Relaxed point defects in AgCd2GaSe2S2 (Cm)

Each is one defect in a periodic cell, named by the atoms that it adds and removes. Nearby atoms may have rearranged, and its site needn't be the most stable one. Unless it was free, the lattice is the bulk crystal's, which may come from another functional.

One S vacancy (Ag6Cd12Ga6S11Se12, charge +2), relaxed in r2SCAN+rVV10:
47
Lattice="4.3397 -6.0694 6.5022 4.3397 6.0694 6.5022 -10.6486 -6.0694 6.4925" pbc="T T T"
Ga -1.632 -2.028 2.816
S -1.743 -0.009 4.194
Se 1.976 -1.957 5.348
Se 1.974 1.975 5.345
Se -5.438 -4.074 5.487
Cd 0.501 -4.036 5.587
Cd 0.35 0.008 5.698
Ag -2.965 -3.352 6.065
Ag 4.337 -2.044 6.52
Ag -3.099 -0.007 6.583
S 4.423 -4.116 7.911
S 4.427 4.062 7.906
S 4.384 -0.021 8.006
S -3.059 -2.079 8.111
Se 0.505 -3.984 8.314
Se -6.994 -6.065 8.361
Se 0.404 0.003 8.413
Cd -8.511 -8.054 9.313
Cd -8.51 -4.074 9.31
Ga 2.708 -4.058 9.326
Ga 2.604 -0.008 9.348
Cd -0.892 -2.057 9.445
Ga -4.91 -2.015 9.373
Cd -0.894 2.059 9.452
Cd -0.262 -6.072 9.602
Ga -5.387 -6.072 10.019
S 2.745 -2.066 10.655
S -4.831 0.001 10.694
S 2.744 2.056 10.651
S -4.834 -8.107 10.875
S -4.829 -4.033 10.864
Se -1.177 -6.069 11.927
Se 6.383 0.011 11.897
Se -1.096 -1.992 11.983
Cd -2.69 0 11.996
Cd 4.844 -2.011 12.087
Cd -2.677 -8.132 12.223
Cd -2.674 -4.005 12.222
Ag 1.373 -2.717 12.575
Ag -6.146 -0.033 12.85
Ag -6.305 -4.089 12.995
S 1.283 -4.002 14.614
Se 4.844 -2.087 14.814
Se -2.735 -8.098 14.911
Se -2.733 -4.029 14.91
Cd -4.15 -6.061 15.86
Ga -0.569 -4.053 15.877

One S vacancy (Ag6Cd12Ga6S11Se12, charge -2), relaxed in r2SCAN+rVV10:
47
Lattice="4.3397 -6.0694 6.5022 4.3397 6.0694 6.5022 -10.6486 -6.0694 6.4925" pbc="T T T"
Ga -1.705 -2.045 2.987
S -1.714 -0.004 4.328
Se 1.993 -2.05 5.285
Se 2 2.044 5.285
Se -5.274 -4.09 5.376
Cd 0.465 -0.001 5.627
Cd 0.418 -4.057 5.723
Ag -3.102 -4.67 6.922
S -3.125 -2.12 7.947
S 4.362 -0.005 7.944
S 4.357 -4.084 8.034
S 4.352 4.075 8.035
Se -6.979 -6.075 8.372
Se 0.461 -4.09 8.418
Se 0.503 -0.001 8.352
Cd -1.451 -6.069 8.659
Cd -8.415 -8.087 9.228
Cd -8.41 -4.062 9.228
Cd -0.948 -2.024 9.293
Cd -0.948 2.017 9.302
Ga -4.513 -6.077 9.376
Ga 2.64 -4.036 9.488
Ga -4.769 -1.993 9.515
Ga 2.69 -0.005 9.464
S 2.649 -1.992 10.788
S -4.736 -0.002 10.803
S 2.635 1.981 10.798
S -4.775 -8.345 10.917
S -4.77 -3.8 10.914
Se -1.22 -6.077 11.346
Se 6.335 -0.001 11.786
Se -0.93 -1.99 11.87
Cd -2.561 -8.143 12.163
Cd -2.556 -4.008 12.164
Cd 4.763 -2.019 12.224
Cd -2.591 -0.008 12.223
Ag -6.269 -0.004 12.934
Ag -6.269 -8.172 12.963
Ag 0.957 -6.057 12.969
Ag -6.262 -3.979 12.967
Ag 1.217 -1.379 13.441
S 1.218 -3.94 14.454
Se -2.596 -8.066 14.872
Se -2.6 -4.082 14.873
Se 4.793 -1.98 14.922
Cd -4.131 -6.077 15.734
Ga -0.432 -4.081 16.016

One S vacancy (Ag6Cd12Ga6S11Se12, charge +1, atomic moments summing to 0.7 μB), loosely relaxed in r2SCAN+rVV10:
47
Lattice="4.3397 -6.0694 6.5022 4.3397 6.0694 6.5022 -10.6486 -6.0694 6.4925" pbc="T T T"
Ga -1.633 -2.044 2.77
S -1.76 -0.02 4.128
Se 1.91 -1.964 5.231
Se 1.904 1.994 5.251
Se -5.356 -4.11 5.479
Cd 0.498 -4.063 5.608
Cd 0.315 0.01 5.656
Ag -2.906 -3.323 6.064
Ag 4.262 -1.992 6.411
S 4.381 3.966 7.813
S 4.388 -4.077 7.852
S 4.392 -0.039 8.018
S -3.053 -2.025 8.083
Se 0.476 -3.966 8.321
Se 0.426 0.007 8.365
Se -6.881 -6.067 8.506
Cd -8.506 -8.054 9.169
Cd -8.49 -4.082 9.194
Ga 2.701 -4.06 9.291
Ga 2.604 -0.008 9.343
Cd -0.934 -2 9.437
Cd -0.941 2.008 9.44
Ga -4.856 -1.981 9.459
Cd -0.29 -6.067 9.604
S 2.76 -2.065 10.631
S 2.755 2.051 10.631
Ga -5.757 -6.054 10.677
S -4.746 0.014 10.734
S -4.787 -8.3 10.92
S -4.757 -3.809 10.895
Se -1.249 -6.066 11.901
Se 6.414 0.016 11.867
Se -1.008 -1.94 11.979
Cd 4.836 -1.968 12.114
Cd -2.654 -8.211 12.225
Cd -2.639 -3.914 12.226
Cd -2.685 0.006 12.218
Ag 1.439 -2.726 12.577
Ag -6.354 -4.236 12.844
Ag -6.1 -0.049 12.861
Ag 1.15 -6.071 13.036
S 1.281 -4.035 14.586
Se 4.813 -2.098 14.822
Se -2.673 -8.087 14.906
Se -2.671 -4.044 14.904
Cd -4.096 -6.065 15.817
Ga -0.519 -4.053 15.969

One S vacancy (Ag6Cd12Ga6S11Se12, charge -1, atomic moments summing to 0.6 μB), relaxed in r2SCAN+rVV10:
47
Lattice="4.3397 -6.0694 6.5022 4.3397 6.0694 6.5022 -10.6486 -6.0694 6.4925" pbc="T T T"
Ga -1.696 -2.05 2.898
S -1.702 -0.004 4.243
Se 2.004 -2.049 5.293
Se 2.006 2.04 5.289
Se -5.25 -4.089 5.422
Cd 0.385 -4.034 5.646
Cd 0.462 -0.004 5.586
Ag -3.335 -4.672 7.323
S 4.399 -0.002 7.882
S 4.366 -4.09 7.951
S -3.085 -2.127 7.991
S 4.371 4.077 7.955
Se 0.494 -0.001 8.307
Se -6.989 -6.069 8.404
Se 0.435 -4.088 8.354
Cd -1.379 -6.073 8.836
Cd -8.454 -8.104 9.244
Cd -8.46 -4.037 9.24
Ga -4.645 -6.072 9.346
Cd -0.882 -2.017 9.339
Cd -0.88 2.012 9.346
Ga 2.643 -4.034 9.4
Ga 2.701 -0.007 9.368
Ga -4.775 -2.018 9.501
S 2.638 -2.004 10.688
S 2.633 1.992 10.693
S -4.731 -8.212 10.842
S -4.727 -3.934 10.836
S -4.71 -0.004 10.797
Se -1.162 -6.075 11.468
Se 6.289 -0.004 11.79
Se -0.903 -1.991 11.918
Cd 4.727 -2.045 12.148
Cd -2.54 -8.142 12.193
Cd -2.535 -4.004 12.192
Cd -2.569 -0.008 12.213
Ag -6.222 -8.142 12.908
Ag -6.22 -4.002 12.901
Ag 1.082 -6.061 12.981
Ag 0.994 -1.385 13.833
S 1.259 -3.936 14.498
Se -2.602 -8.069 14.897
Se -2.599 -4.071 14.897
Se 4.775 -1.985 14.858
Cd -4.141 -6.069 15.748
Ga -0.433 -4.059 16.007
Ag -1.944 -6.078 19.364

One Se vacancy (Ag6Cd12Ga6S12Se11, charge +2), relaxed in r2SCAN+rVV10:
47
Lattice="4.3397 -6.0694 6.5022 4.3397 6.0694 6.5022 -10.6486 -6.0694 6.4925" pbc="T T T"
Cd 1.935 -2.28 2.915
Ga -1.696 -2.038 2.95
Cd 1.935 2.275 2.914
S -1.783 -0.002 4.284
Se -5.375 -4.105 5.406
Se 2.054 -1.916 5.375
Se 2.056 1.928 5.378
Cd 0.527 -3.987 5.676
Cd 0.346 0.006 5.7
Ag -2.918 -3.969 6.491
S -3.115 -6.066 7.925
S 4.337 -4.097 7.964
S -3.138 -1.94 7.966
S 4.394 -0.004 8.01
S 4.338 4.093 7.965
Se 0.502 -3.927 8.374
Se 0.484 0.005 8.408
Cd -0.789 -6.063 8.999
Cd -1.004 -1.978 9.343
Cd -1.012 1.991 9.328
Ga -4.811 -2.078 9.438
Ga 2.666 -0.002 9.447
Ga 2.644 -4.038 9.454
Ga -3.765 -6.069 10.047
S -4.892 0.001 10.712
S -4.81 -8.113 10.813
S -4.803 -4.025 10.821
S 2.716 -2.036 10.78
S 2.717 2.036 10.78
Se -1.669 -6.065 11.501
Cd -2.641 0.011 11.729
Se 6.343 0.007 11.842
Se -1.032 -1.939 11.923
Cd 4.868 -2.069 12.174
Cd -2.75 -8.347 12.319
Cd -2.736 -3.777 12.314
Ag 0.97 -6.078 12.79
Ag -6.23 -0.004 12.874
Ag -6.189 -8.095 12.99
Ag -6.186 -4.051 12.994
Ag 1.431 -2.095 13
S 1.193 -4.134 14.457
Se -2.672 -8.155 14.941
Se -2.677 -3.986 14.936
Se 4.841 -2.129 14.872
Cd -4.109 -6.071 15.799
Ga -0.478 -3.994 15.933

One Se vacancy (Ag6Cd12Ga6S12Se11, charge -2), relaxed in r2SCAN+rVV10:
47
Lattice="4.3397 -6.0694 6.5022 4.3397 6.0694 6.5022 -10.6486 -6.0694 6.4925" pbc="T T T"
Ga -1.689 -2.025 2.952
S -1.662 0.004 4.299
Se 2.08 -1.969 4.957
Se 2.087 1.972 4.952
Se -5.571 -4.236 5.468
Cd 0.55 -3.946 5.627
Cd 0.572 0.005 5.656
Ag -3.091 -4.08 6.473
Ag -3.095 0.004 6.487
S -3.16 -6.069 8.013
S 4.359 -4.022 8.029
S -3.118 -2.02 8.028
S 4.373 0.004 7.969
S 4.364 4.035 8.04
Se 0.465 -3.967 8.383
Se 0.512 0.001 8.376
Cd -8.171 -4.603 8.842
Cd -8.156 -7.538 8.85
Cd -1 -6.074 9.184
Ga -5.167 -6.073 9.423
Ga 2.649 -4.047 9.448
Cd -1.024 -1.957 9.42
Cd -1.016 1.958 9.426
Ga 2.693 -0.001 9.455
Ga -4.799 -1.986 9.555
S 2.679 -2.02 10.806
S -4.773 0.002 10.809
S 2.675 2.018 10.81
S -4.735 -8.305 10.922
S -4.742 -3.829 10.925
Se -1.103 -6.066 11.756
Se 6.332 0.003 11.83
Se -1.217 -1.83 11.964
Cd 4.896 -2.121 12.121
Cd -2.589 -8.13 12.239
Cd -2.589 -3.997 12.232
Ag -6.353 -8.143 12.911
Ag -6.352 -3.975 12.922
Cd -2.964 -0.008 12.905
Ag 1.262 -1.986 12.972
Ag -6.22 0.002 12.968
S 1.232 -4.044 14.532
Se 4.813 -2.101 14.883
Se -2.668 -8.197 14.953
Se -2.655 -3.937 14.95
Cd -4.079 -6.062 15.757
Ga -0.449 -4.084 16.058

One Se vacancy (Ag6Cd12Ga6S12Se11, charge +1, atomic moments summing to 0.6 μB), relaxed in r2SCAN+rVV10:
47
Lattice="4.3397 -6.0694 6.5022 4.3397 6.0694 6.5022 -10.6486 -6.0694 6.4925" pbc="T T T"
Ga -1.69 -2.036 2.958
S -1.758 -0.001 4.282
Se -5.376 -4.11 5.397
Se 2.041 -1.93 5.353
Se 2.043 1.94 5.357
Cd 0.514 -4.002 5.685
Cd 0.357 0.005 5.708
Ag -2.935 -3.987 6.519
S -3.096 -6.066 7.969
S 4.332 -4.086 7.962
S -3.157 -1.942 7.976
S 4.376 -0.002 7.998
S 4.332 4.087 7.963
Se 0.506 -3.944 8.381
Se 0.478 0.002 8.413
Cd -0.806 -6.066 9.066
Cd -1.028 -1.994 9.326
Cd -1.031 1.999 9.318
Cd -8.698 -8.395 9.381
Cd -8.698 -3.744 9.381
Ga 2.651 -4.039 9.462
Ga -4.816 -2.051 9.511
Ga 2.664 0 9.451
Ga -3.827 -6.068 10.107
S -4.903 0.002 10.733
S -4.816 -8.137 10.809
S -4.817 -4 10.812
S 2.705 -2.033 10.785
S 2.706 2.035 10.786
Se -1.517 -6.068 11.577
Cd -2.644 0.004 11.716
Se 6.342 0.006 11.793
Se -1.038 -1.951 11.906
Cd 4.854 -2.056 12.185
Cd -2.738 -8.313 12.261
Cd -2.736 -3.822 12.258
Ag 0.988 -6.069 12.81
Ag -6.238 0.002 12.879
Ag -6.181 -8.089 12.961
Ag -6.179 -4.049 12.966
Ag 1.409 -2.073 13.021
S 1.179 -4.124 14.473
Se -2.656 -8.15 14.883
Se -2.658 -3.988 14.879
Se 4.845 -2.118 14.88
Cd -4.083 -6.07 15.736
Ga -0.479 -4.018 16.008

One Ag vacancy (Ag5Cd12Ga6S12Se12, charge -1), relaxed in r2SCAN+rVV10:
47
Lattice="4.3397 -6.0694 6.5022 4.3397 6.0694 6.5022 -10.6486 -6.0694 6.4925" pbc="T T T"
Ga -1.629 -2.032 2.932
S -1.69 -0.004 4.305
Se -5.518 -4.054 5.325
Se 2.01 -2.015 5.328
Se 2.008 2.013 5.328
Cd 0.596 -4.157 5.655
Cd 0.449 -0.002 5.689
Ag -3.089 -4.111 6.405
Ag -3.091 -0.003 6.473
S -3.111 -2.071 7.946
S -3.104 -6.073 8.029
S 4.348 -4.182 7.957
S 4.429 0 8.025
S 4.349 4.177 7.955
Se -7.016 -6.072 8.366
Se 0.509 -4.032 8.404
Se 0.506 -0.001 8.413
Cd -8.527 -8.081 9.265
Cd -0.923 -6.071 9.314
Cd -8.526 -4.067 9.266
Cd -0.977 -2.03 9.29
Cd -0.979 2.028 9.289
Ga -4.856 -6.079 9.439
Ga 2.708 -4.048 9.434
Ga -4.83 -1.986 9.398
Ga 2.695 -0.004 9.453
S -4.856 -0.005 10.717
S -4.854 -8.116 10.76
S -4.853 -4.035 10.757
S 2.734 -2.007 10.8
S 2.734 2.001 10.802
Se -1.17 -6.072 11.848
Se -1.178 -2.02 11.827
Se 6.637 -0.002 11.975
Cd -2.763 -0.003 12.145
Cd -2.736 -8.094 12.184
Cd -2.734 -4.05 12.181
Cd 4.933 -1.916 12.158
Ag 1.251 -1.965 12.908
Ag -6.258 -8.172 13.031
Ag -6.256 -3.968 13.021
S 1.226 -4.006 14.449
Se -2.691 -8.101 14.887
Se -2.693 -4.044 14.884
Se 4.85 -2.04 14.907
Cd -4.097 -6.073 15.921
Ga -0.494 -4.099 15.9

One Cd vacancy (Ag6Cd11Ga6S12Se12, charge -2), loosely relaxed in r2SCAN+rVV10:
47
Lattice="4.3397 -6.0694 6.5022 4.3397 6.0694 6.5022 -10.6486 -6.0694 6.4925" pbc="T T T"
Ga -1.634 -1.942 2.981
S -1.457 -0.003 4.282
Se -5.473 -4.047 5.278
Se 1.673 -1.705 5.389
Se 1.693 1.707 5.394
Cd 0.615 -3.973 5.672
Ag -2.946 0.002 6.306
Ag -3.056 -4.019 6.433
Ag 4.035 -2.041 6.367
Ag 4.063 2.033 6.364
Ag -10.534 -6.076 6.532
S -3.118 -6.072 7.999
S 4.398 -3.988 7.982
S -3.083 -1.99 7.993
S 4.405 -0.006 7.995
S 4.401 3.978 7.985
Se 0.63 0 8.217
Se -7.036 -6.072 8.425
Se 0.51 -4.063 8.42
Cd -0.836 -1.903 9.223
Cd -0.832 1.904 9.229
Cd -0.945 -6.074 9.322
Ga -4.845 -6.078 9.433
Cd -8.512 -4.043 9.445
Ga -4.799 -2.036 9.435
Cd -8.51 -8.097 9.45
Ga 2.703 -4.134 9.483
Ga 2.666 -0.001 9.454
S -4.839 -8.099 10.794
S -4.832 -4.052 10.792
S 2.734 -2.036 10.797
S -4.794 -0.005 10.781
S 2.737 2.031 10.797
Se -1.132 -2.028 11.775
Se 6.421 -0.004 11.824
Se -1.142 -6.074 11.878
Cd -2.695 -8.108 12.191
Cd -2.69 -4.037 12.191
Cd 4.952 -2.104 12.169
Cd -2.665 -0.004 12.234
Ag 1.28 -2.053 12.936
S 1.26 -4.082 14.498
Se -2.654 -8.14 14.911
Se -2.653 -3.998 14.913
Se 4.855 -2.01 14.918
Cd -4.107 -6.07 15.767
Ga -0.458 -4.046 15.936

One Cd vacancy (Ag6Cd11Ga6S12Se12, charge -1, atomic moments summing to 0.7 μB), relaxed in r2SCAN+rVV10:
47
Lattice="4.3397 -6.0694 6.5022 4.3397 6.0694 6.5022 -10.6486 -6.0694 6.4925" pbc="T T T"
Ga -1.659 -1.939 2.966
S -1.618 -4.01 4.3
S -1.459 -0.002 4.258
Se -5.469 -4.041 5.283
Se 1.793 -1.673 5.353
Se 1.788 1.66 5.352
Cd 0.543 -3.914 5.698
Ag -2.946 -0.004 6.303
Ag -10.612 -6.072 6.537
Ag -3.071 -4.01 6.456
Ag 4.086 -1.942 6.49
Ag 4.084 1.941 6.481
S -3.13 -6.076 7.982
S 4.377 -3.985 7.954
S -3.081 -1.981 7.996
S 4.377 3.98 7.955
S 4.468 0 8.084
Se 0.66 0.002 8.224
Se -7.024 -6.072 8.381
Se 0.495 -4.045 8.404
Cd -0.852 -1.883 9.238
Cd -0.851 1.885 9.242
Cd -0.971 -6.069 9.302
Cd -8.484 -8.088 9.36
Ga -4.844 -6.078 9.433
Cd -8.483 -4.056 9.36
Ga -4.794 -2.039 9.441
Ga 2.681 -4.135 9.467
Ga 2.673 -0.001 9.49
S -4.854 -8.091 10.793
S -4.853 -4.059 10.794
S 2.725 -2.061 10.801
S -4.821 -0.007 10.788
Se -1.127 -2.03 11.784
Se -1.126 -6.071 11.856
Se 6.333 -0.003 11.869
Cd -2.69 -8.098 12.153
Cd -2.69 -4.043 12.152
Cd 4.885 -2.164 12.202
Cd -2.663 -0.002 12.184
Ag 1.272 -2.074 12.957
S 1.261 -4.098 14.501
Se -2.645 -8.137 14.897
Se -2.643 -4.002 14.895
Se 4.835 -2.024 14.909
Cd -4.007 -6.07 15.827
Ga -0.454 -4.047 15.944

One interstitial S atom (Ag6Cd12Ga6S13Se12, charge -2), loosely relaxed in r2SCAN+rVV10:
49
Lattice="4.3397 -6.0694 6.5022 4.3397 6.0694 6.5022 -10.6486 -6.0694 6.4925" pbc="T T T"
S -0.19 -1.75 1.892
Ga -1.841 -2.016 3.269
S -1.766 -4.087 4.497
S -1.833 0.07 4.546
Se -5.651 -4.111 5.332
Se 2.022 -2.037 5.322
Se 2.047 1.947 5.359
Cd 0.483 -4.074 5.713
Cd 0.435 -0.034 5.718
Ag -3.354 -3.914 6.608
Ag 4.238 2.306 6.809
Ag 4.067 -1.965 6.937
S -3.034 -6.195 7.696
Se -7.065 -6.169 8.15
S 4.443 -4.133 8.089
S 4.437 0.187 8.116
S -3.235 -2.04 8.234
Se 0.511 -4.091 8.43
Se 0.497 0.004 8.442
Ga -4.812 -6.289 9.089
Cd -8.489 -8.101 9.231
Cd -1.112 -6.062 9.287
Cd -8.264 -4.139 9.31
Cd -0.972 -2.057 9.313
Cd -1.124 1.982 9.298
Ga 2.684 -4.141 9.498
Ga 2.673 0.061 9.495
Ga -4.946 -2.171 9.799
S -4.898 -4.545 10.421
S -4.908 -8.081 10.581
S 2.921 -2.033 10.646
Se -1.354 -6.032 11.821
Se -1.09 -2.07 11.834
Se 6.404 -0.01 11.913
Cd -2.971 -3.938 12.009
Cd -2.902 -0.157 11.956
Cd -2.833 -8.121 12.09
S -4.934 -2.055 12.088
Cd 4.915 -2.067 12.329
Ag 1.449 -2.068 12.603
Ag -6.041 -11.923 12.775
Ag 0.916 -6.209 13.14
S 1.269 -3.947 14.247
Se -2.751 -3.999 14.708
Se -2.642 -8.11 14.906
Se 4.762 -2.049 15.047
Ga -0.499 -3.827 15.657
Cd -3.944 -6.042 15.864
S -0.504 -5.64 16.9

One interstitial S atom (Ag6Cd12Ga6S13Se12, charge -1, atomic moments summing to 0.8 μB), loosely relaxed in r2SCAN+rVV10:
49
Lattice="4.3397 -6.0694 6.5022 4.3397 6.0694 6.5022 -10.6486 -6.0694 6.4925" pbc="T T T"
Ga -1.822 -2.003 3.224
S -1.777 -4.073 4.477
S -1.809 0.053 4.497
Se -5.612 -4.058 5.336
Se 1.994 -2.022 5.313
Se 2.063 1.966 5.358
Cd 0.462 -4.062 5.711
Cd 0.439 -0.002 5.717
Ag -3.318 -3.974 6.643
Ag 4.092 -1.998 6.855
S -3.085 -6.225 7.767
S 4.416 -4.146 8.075
S 4.431 0.116 8.124
Se -7.061 -6.153 8.158
S -3.244 -2.02 8.196
S 4.179 4.122 8.283
Se 0.485 -4.069 8.428
Se 0.478 0.026 8.436
Cd -8.467 -8.094 9.242
Ga -4.845 -6.314 9.169
Cd -1.092 -6.07 9.279
Cd -8.302 -4.13 9.31
Cd -0.984 -2.029 9.296
Cd -1.087 2.033 9.301
Ga 2.656 -4.116 9.489
Ga 2.648 0.064 9.494
Ga -4.963 -2.13 9.719
S -4.894 -4.507 10.462
S -4.955 -8.07 10.679
S 2.884 -2.027 10.676
Se -1.316 -6.04 11.813
Se -1.12 -2.041 11.821
Cd -2.847 -0.083 11.943
Se 6.42 0.03 11.916
Cd -2.904 -3.958 11.982
S -5.002 -2.052 11.998
Cd -2.829 -8.099 12.123
Cd 4.936 -2.034 12.268
Ag 1.383 -2.07 12.634
Ag -6.059 0.011 12.975
Ag -6.214 -3.987 13.118
Ag 0.941 -6.129 13.155
S 1.232 -3.914 14.33
Se -2.723 -3.981 14.697
Se -2.683 -8.092 14.901
Se 4.785 -2.022 14.995
Ga -0.522 -3.804 15.747
Cd -3.945 -5.998 15.872
S -0.537 -5.632 17.004

One interstitial Se atom (Ag6Cd12Ga6S12Se13, charge -2), loosely relaxed in r2SCAN+rVV10:
49
Lattice="4.3397 -6.0694 6.5022 4.3397 6.0694 6.5022 -10.6486 -6.0694 6.4925" pbc="T T T"
S -0.229 -1.696 1.927
Ga -1.865 -2.027 3.304
S -1.767 -4.115 4.486
S -1.837 0.084 4.548
Se -5.634 -4.108 5.342
Se 1.993 -2.044 5.307
Se 2.054 1.93 5.37
Cd 0.474 -4.097 5.706
Cd 0.42 -0.029 5.721
Ag -3.319 -3.951 6.607
Ag 4.048 -1.973 6.88
Ag 4.114 2.293 6.989
S -3.013 -6.215 7.69
S 4.473 -4.102 8.107
S 4.434 0.136 8.145
Se -7.057 -6.177 8.169
S -3.206 -2.017 8.16
Se 0.514 -4.106 8.424
Se 0.492 -0.005 8.449
Ga -4.797 -6.29 9.069
Cd -8.516 -8.101 9.218
Cd -1.099 -6.074 9.298
Cd -8.233 -4.134 9.329
Cd -0.977 -2.073 9.304
Cd -1.128 1.965 9.314
Ga 2.69 -4.157 9.486
Ga 2.664 0.019 9.511
Ga -4.93 -2.183 9.702
S -4.856 -4.518 10.371
S -4.904 -8.07 10.577
S 2.926 -2.069 10.658
Se -1.347 -6.035 11.824
Se -1.097 -2.069 11.823
Se 6.424 -0.015 11.937
Cd -2.963 -3.949 12.014
Cd -2.892 -0.143 11.974
Cd -2.822 -8.125 12.071
Se -5.032 -2.066 12.141
Cd 4.932 -2.074 12.335
Ag 1.441 -2.068 12.587
Ag -5.989 -11.731 12.676
Ag 0.942 -6.141 13.119
S 1.269 -3.919 14.263
Se -2.754 -4 14.733
Se -2.663 -8.103 14.874
Se 4.753 -2.07 15.059
Ga -0.502 -3.817 15.661
Cd -3.942 -6.05 15.886
S -0.467 -5.662 16.866

One interstitial Se atom (Ag6Cd12Ga6S12Se13, charge -1, atomic moments summing to 0.8 μB), loosely relaxed in r2SCAN+rVV10:
49
Lattice="4.3397 -6.0694 6.5022 4.3397 6.0694 6.5022 -10.6486 -6.0694 6.4925" pbc="T T T"
Ga -1.848 -1.971 3.252
S -1.762 -4.07 4.447
S -1.83 0.097 4.505
Se 1.978 -2.026 5.329
Se 2.04 1.945 5.33
Se -5.575 -4.065 5.359
Cd 0.454 -4.075 5.705
Cd 0.41 -0.009 5.716
Ag -10.392 -5.96 6.423
Ag -3.246 -4.023 6.633
Ag 4.104 -1.983 6.804
Ag 4.116 2.184 6.925
S -3.031 -6.262 7.738
S 4.441 -4.092 8.088
S -3.208 -2 8.097
Se -7.045 -6.172 8.161
S 4.43 0.084 8.153
Se 0.495 -4.082 8.419
Se 0.481 0.015 8.437
S 4.187 4.276 8.374
Ga -4.807 -6.317 9.115
Cd -8.452 -8.098 9.269
Cd -1.056 -6.092 9.286
Cd -8.265 -4.132 9.294
Cd -0.99 -2.048 9.268
Cd -1.06 2.02 9.33
Ga 2.667 -4.107 9.482
Ga 2.646 0.041 9.507
Ga -4.921 -2.171 9.614
S -4.826 -4.487 10.369
S -4.93 -8.052 10.663
S 2.846 -2.044 10.693
Se -1.294 -6.046 11.812
Se -1.149 -2.05 11.787
Se 6.416 0.018 11.926
Cd -2.901 -3.994 11.985
Se -5.091 -2.129 12.039
Cd -2.837 -0.064 11.957
Cd -2.805 -8.11 12.104
Cd 4.925 -2.048 12.232
Ag 1.332 -2.123 12.627
Ag 0.975 -6.049 13.143
S 1.234 -3.903 14.388
Se -2.737 -3.998 14.72
Se -2.682 -8.088 14.874
Se 4.797 -2.047 14.975
Ga -0.545 -3.814 15.769
Cd -3.952 -6.022 15.884
S -0.519 -5.665 17.005

One interstitial Ag atom (Ag7Cd12Ga6S12Se12, charge +1), loosely relaxed in r2SCAN+rVV10:
49
Lattice="4.3397 -6.0694 6.5022 4.3397 6.0694 6.5022 -10.6486 -6.0694 6.4925" pbc="T T T"
Ga -1.712 -2.03 2.915
S -1.691 -0.002 4.236
Se 2.025 -2.02 5.336
Se 1.89 2 5.345
Se -5.489 -4.032 5.376
Cd 0.379 -3.948 5.701
Cd 0.375 -0.097 5.706
Ag -3.055 -4.067 6.428
Ag -3.053 0 6.427
S -3.027 -2.032 7.941
S -3.109 -6.072 7.984
S 4.373 -4.031 7.969
S 4.37 -0.03 7.966
S 4.367 4.035 7.992
Se -7.024 -6.072 8.379
Se 0.473 -4.066 8.378
Se 0.471 0.026 8.381
Cd -8.467 -8.091 9.295
Cd -0.992 -6.054 9.341
Cd -8.487 -4.084 9.271
Cd -0.917 -2.021 9.325
Cd -0.992 2.017 9.342
Ga -4.841 -6.08 9.4
Ga 2.65 -4.048 9.407
Ga -4.737 -2.03 9.36
Ga 2.649 -0.01 9.406
S -4.856 -8.098 10.727
S -4.801 -4.045 10.743
S 2.621 -2.027 10.735
S -4.803 -0.012 10.743
S 2.649 2.015 10.739
Ag -7.032 -2.027 11.183
Se -1.143 -2.02 11.849
Se 6.239 0.028 11.84
Se -1.148 -6.081 11.877
Cd -2.719 -8.09 12.073
Cd -2.681 -4.047 12.179
Cd 4.66 -2.016 12.242
Cd -2.683 0.004 12.178
Ag -6.206 -8.101 12.912
Ag -6.287 -4.08 12.953
Ag 1.264 -2.032 12.96
S 1.232 -4.061 14.484
Se -2.626 -8.093 14.869
Se -2.683 -4.04 14.882
Se 4.782 -2.02 14.916
Cd -4.147 -6.032 15.765
Ga -0.499 -4.05 15.902
Ag -1.945 -6.052 19.467

One interstitial Cd atom (Ag6Cd13Ga6S12Se12, charge +2), relaxed in r2SCAN+rVV10:
49
Lattice="4.3397 -6.0694 6.5022 4.3397 6.0694 6.5022 -10.6486 -6.0694 6.4925" pbc="T T T"
Ga -1.706 -1.961 2.987
S -1.702 0.064 4.292
S -1.707 -4.008 4.394
Se -5.683 -4.007 5.337
Se 2.035 -1.969 5.47
Se 2.033 2.059 5.462
Cd 0.468 0.045 5.567
Cd 0.513 -4.011 5.695
Ag -10.552 -6.061 6.564
Cd -3.37 -3.851 6.603
S -3.138 -5.967 8.036
S 4.384 -3.989 8.039
S -3.141 -1.84 8.045
S 4.475 0.079 8.044
S 4.389 4.06 8.109
Se 0.468 -4.011 8.411
Se 0.535 0.039 8.392
Se -7.068 -6.004 8.511
Cd -0.968 -2.033 9.313
Cd -0.953 2.117 9.266
Cd -8.465 -8.074 9.431
Cd -0.951 -6.009 9.369
Cd -8.519 -3.962 9.421
Ga 2.743 -0.004 9.424
Ga -4.889 -6.002 9.504
Ga 2.648 -4.005 9.45
Ga -4.874 -1.946 9.526
S -4.836 -8.014 10.802
S -4.815 -3.979 10.816
S 2.685 -1.986 10.817
S -4.861 0.054 10.821
Ag 0.407 0.028 11.178
Se -1.118 -6.054 11.897
Se -1.25 -2.011 11.877
Se 6.39 0.034 11.93
Cd 4.834 -1.981 12.215
Cd -2.808 -7.925 12.312
Cd -2.744 -4.115 12.278
Cd -2.865 -0.041 12.377
Ag 1.308 -5.881 12.95
Ag -6.184 -8.02 13.017
Ag -6.182 -3.968 12.993
Ag 1.189 -1.966 13.015
S 1.22 -3.963 14.547
Se -2.658 -3.972 14.948
Se 4.815 -1.951 14.931
Se -2.681 -8.069 14.966
Cd -4.052 -6.006 15.902
Ga -0.499 -3.993 15.987
